Relaxed structures: In0.375Ga0.625As0.4375Sb0.5625/In0.1875Al0.8125As0.25Sb0.75 on InAs(001)

Each layer is strained to the substrate's lattice, and an alloy is one quasirandom cell.

A superlattice of the two layers (Al19As15Ga15In14Sb33), relaxed in r2SCAN:
96
Lattice="8.6069 0 0 0 8.6069 0 0 0 36.5212" pbc="T T T"
In 0.059 0.086 0.603
Ga 0.011 4.208 0.578
Ga 4.237 0.043 0.707
Ga 4.309 4.259 0.748
As 6.508 4.249 1.928
Sb 6.386 0.012 2.152
Sb 2.109 4.252 2.256
Sb 2.21 0.04 2.376
In 6.456 6.265 3.607
In 6.524 2.303 3.707
Ga 2.167 6.414 3.786
Ga 2.073 2.188 3.904
As 0.035 2.207 5.276
Sb 0.04 6.432 5.295
Sb 4.265 2.283 5.351
Sb 4.276 6.302 5.359
In 4.402 0.007 6.915
In 8.524 0.12 6.863
In 0.015 4.217 6.973
Ga 4.291 4.268 7.032
As 2.251 4.253 8.431
As 6.357 4.269 8.405
Sb 2.145 0.035 8.535
As 6.474 0.051 8.513
Ga 6.425 6.43 9.704
Ga 2.182 6.302 9.796
Ga 6.421 2.199 9.855
Ga 2.187 2.293 9.947
As 8.587 2.314 11.178
Sb 8.581 6.307 11.189
As 4.322 2.199 11.283
Sb 4.326 6.44 11.312
In 0.038 0.102 12.588
Ga 4.266 0.144 12.676
Ga 4.405 4.189 12.767
Ga 8.505 4.205 12.768
Sb 6.39 0.048 14.173
As 6.451 4.222 14.171
Sb 2.159 4.26 14.224
Sb 2.21 0.05 14.317
Ga 2.203 6.426 15.741
In 6.402 6.357 15.71
Ga 2.093 2.192 15.851
In 6.515 2.218 15.883
As 0.128 2.232 17.322
Sb 0.093 6.378 17.278
Sb 4.179 2.153 17.432
Sb 4.208 6.47 17.454
Al 0.086 4.204 18.782
In 0.119 0.079 18.863
Al 4.245 4.285 18.942
Al 4.144 0.039 19.025
Sb 6.508 4.183 20.294
Sb 6.405 0.114 20.41
Sb 2.118 4.294 20.487
As 2.182 0.037 20.553
In 6.457 6.419 21.937
Al 2.15 6.557 21.913
Al 2.077 2.083 21.987
Al 6.559 2.185 22.027
As 0.021 2.223 23.402
Sb 4.308 2.152 23.467
Sb 0.093 6.387 23.541
Sb 4.214 6.468 23.578
In 8.605 0.134 25.022
Al 0.025 4.152 24.974
Al 4.301 0.051 25.074
Al 4.284 4.264 25.05
Sb 2.144 4.224 26.582
Sb 6.464 4.241 26.569
Sb 2.22 0.066 26.681
Sb 6.382 0.059 26.68
Al 2.17 6.423 28.054
Al 6.431 6.437 28.082
Al 2.167 2.177 28.258
Al 6.425 2.169 28.273
As 0.016 2.214 29.532
As 4.269 2.137 29.624
Sb 0.01 6.383 29.555
Sb 4.285 6.464 29.665
Al 0.016 4.176 31.011
Al 4.287 4.157 31.032
In 0.095 0.093 31.118
Al 4.186 0.144 31.135
Sb 6.458 4.153 32.527
Sb 6.371 0.139 32.633
Sb 2.152 4.259 32.577
As 2.235 0.068 32.694
Al 2.198 6.532 33.996
Al 2.082 2.104 34.146
In 6.394 6.421 34.118
Al 6.546 2.179 34.276
As 0.046 2.225 35.578
Sb 0.117 6.377 35.593
Sb 4.272 2.163 35.682
Sb 4.17 6.447 35.774
